Relaxed surfaces of HgCdPI (Pmma)

Miller indices refer to the conventional cell with roughly a = 10.8 Å, b = 4.5 Å, c = 10.1 Å. A slab's termination, or an adsorbate's site, needn't be the most stable one. Unless it was free, the lattice is the bulk crystal's, which may come from another functional.

A (001) slab (8 Cd, 8 Hg, 8 I and 8 P atoms), relaxed in r2SCAN+rVV10:
32
Lattice="4.5538 0 0 0 10.8745 0 0 0 34.2609" pbc="T T F"
I 2.277 8.156 7.206
Cd 2.277 6.16 9.226
Cd 2.277 10.152 9.226
P 0 0.314 9.682
Hg 0 2.719 9.674
P 0 5.124 9.682
I 2.277 8.156 11.561
Hg 0 0.002 12.091
Hg 0 5.436 12.091
I 2.277 2.719 12.682
P 0 5.75 14.498
P 0 10.561 14.498
Hg 0 8.156 14.597
Cd 2.277 0.653 14.952
Cd 2.277 4.784 14.952
I 2.277 2.719 16.993
I 2.277 8.156 17.268
Cd 2.277 6.09 19.309
Cd 2.277 10.221 19.309
Hg 0 2.719 19.664
P 0 0.313 19.762
P 0 5.124 19.762
I 2.277 8.156 21.579
Hg 0 5.439 22.17
Hg 0 10.873 22.17
I 2.277 2.719 22.7
P 0 5.751 24.579
Hg 0 8.156 24.587
P 0 10.561 24.579
Cd 2.277 0.723 25.035
Cd 2.277 4.714 25.035
I 2.277 2.719 27.055
